Relaxed structures from a DFT study of a free-standing (010) film of 8 cation layers cut from non-polar orthorhombic (Pbcn) ZrO2; indexed on a 5.0 × 5.6 × 5.2 Å cell, bare

They can include metastable forms, forms that only their symmetry keeps from distorting, and reference structures, such as a clean host or a free molecule. Many lattices were held, and may come from another functional. Learned potentials proposed many of the starting structures, and made any amorphous part.

A film (32 O and 16 Zr atoms), relaxed in r2SCAN+rVV10:
48
Lattice="5.0287 0 0 0 5.183 0 0 0 34.2" pbc="T T F"
O 1.333 0.079 6.996
O 3.848 2.67 6.996
Zr 2.591 1.374 7.929
Zr 0.076 3.965 7.929
O 3.847 0.078 8.855
O 1.333 2.67 8.855
O 1.332 0.077 9.605
O 3.847 2.668 9.605
Zr 0.072 1.369 10.569
Zr 2.587 3.96 10.569
O 3.839 0.076 11.561
O 1.325 2.668 11.561
O 1.321 0.073 12.188
O 3.836 2.664 12.188
Zr 2.584 1.37 13.188
Zr 0.07 3.962 13.188
O 3.814 0.048 14.199
O 1.3 2.64 14.199
O 1.289 0.033 14.783
O 3.804 2.624 14.784
Zr 0.006 1.3 15.798
Zr 2.521 3.891 15.798
O 3.772 0.016 16.815
O 1.257 2.608 16.815
O 1.251 0.013 17.385
O 3.765 2.605 17.385
Zr 2.51 1.313 18.402
Zr 5.024 3.905 18.402
O 1.226 2.583 19.416
O 3.74 5.174 19.416
O 3.73 2.568 20.001
O 1.215 5.16 20.001
Zr 4.96 1.246 21.012
Zr 2.445 3.838 21.012
O 1.19 2.548 22.012
O 3.704 5.14 22.012
O 3.7 2.545 22.639
O 1.186 5.137 22.639
Zr 2.442 1.251 23.631
Zr 4.956 3.843 23.631
O 1.171 2.532 24.595
O 3.686 5.124 24.595
O 3.685 2.529 25.345
O 1.171 5.12 25.346
Zr 4.947 1.237 26.271
Zr 2.433 3.828 26.271
O 1.175 2.531 27.204
O 3.69 5.123 27.204

A film (32 O and 16 Zr atoms), relaxed in r2SCAN+rVV10:
48
Lattice="5.0287 0 0 0 5.183 0 0 0 34.6" pbc="T T F"
O 3.784 2.401 7.024
O 1.232 5.135 7.198
Zr 4.965 3.708 7.949
Zr 2.524 1.181 8.11
O 1.426 2.74 8.822
O 3.841 5.017 9.032
O 3.853 2.445 9.62
O 1.459 0.232 9.914
Zr 2.564 3.75 10.552
Zr 4.965 1.183 10.829
O 0.965 2.912 11.461
O 3.621 5.054 11.807
O 3.606 2.473 12.201
O 0.962 0.356 12.596
Zr 4.944 3.762 13.188
Zr 2.579 1.185 13.493
O 1.558 2.977 14.084
O 3.929 5.073 14.504
O 3.937 2.486 14.808
O 1.561 0.401 15.251
Zr 2.588 3.776 15.824
Zr 4.945 1.19 16.137
O 0.934 3.003 16.712
O 3.592 5.082 17.159
O 3.592 2.491 17.438
O 0.934 0.413 17.888
Zr 4.944 3.784 18.46
Zr 2.587 1.189 18.774
O 1.563 2.999 19.348
O 3.938 5.084 19.789
O 3.931 2.491 20.093
O 1.56 0.395 20.516
Zr 2.583 3.788 21.104
Zr 4.948 1.184 21.41
O 0.965 2.963 22.003
O 3.608 5.08 22.397
O 3.624 2.479 22.791
O 0.968 0.338 23.138
Zr 4.97 3.792 23.769
Zr 2.569 1.175 24.047
O 1.463 2.84 24.683
O 3.857 5.053 24.979
O 3.843 2.439 25.568
O 1.429 0.164 25.777
Zr 2.526 3.787 26.489
Zr 4.966 1.129 26.65
O 1.233 2.558 27.4
O 3.785 5.006 27.576
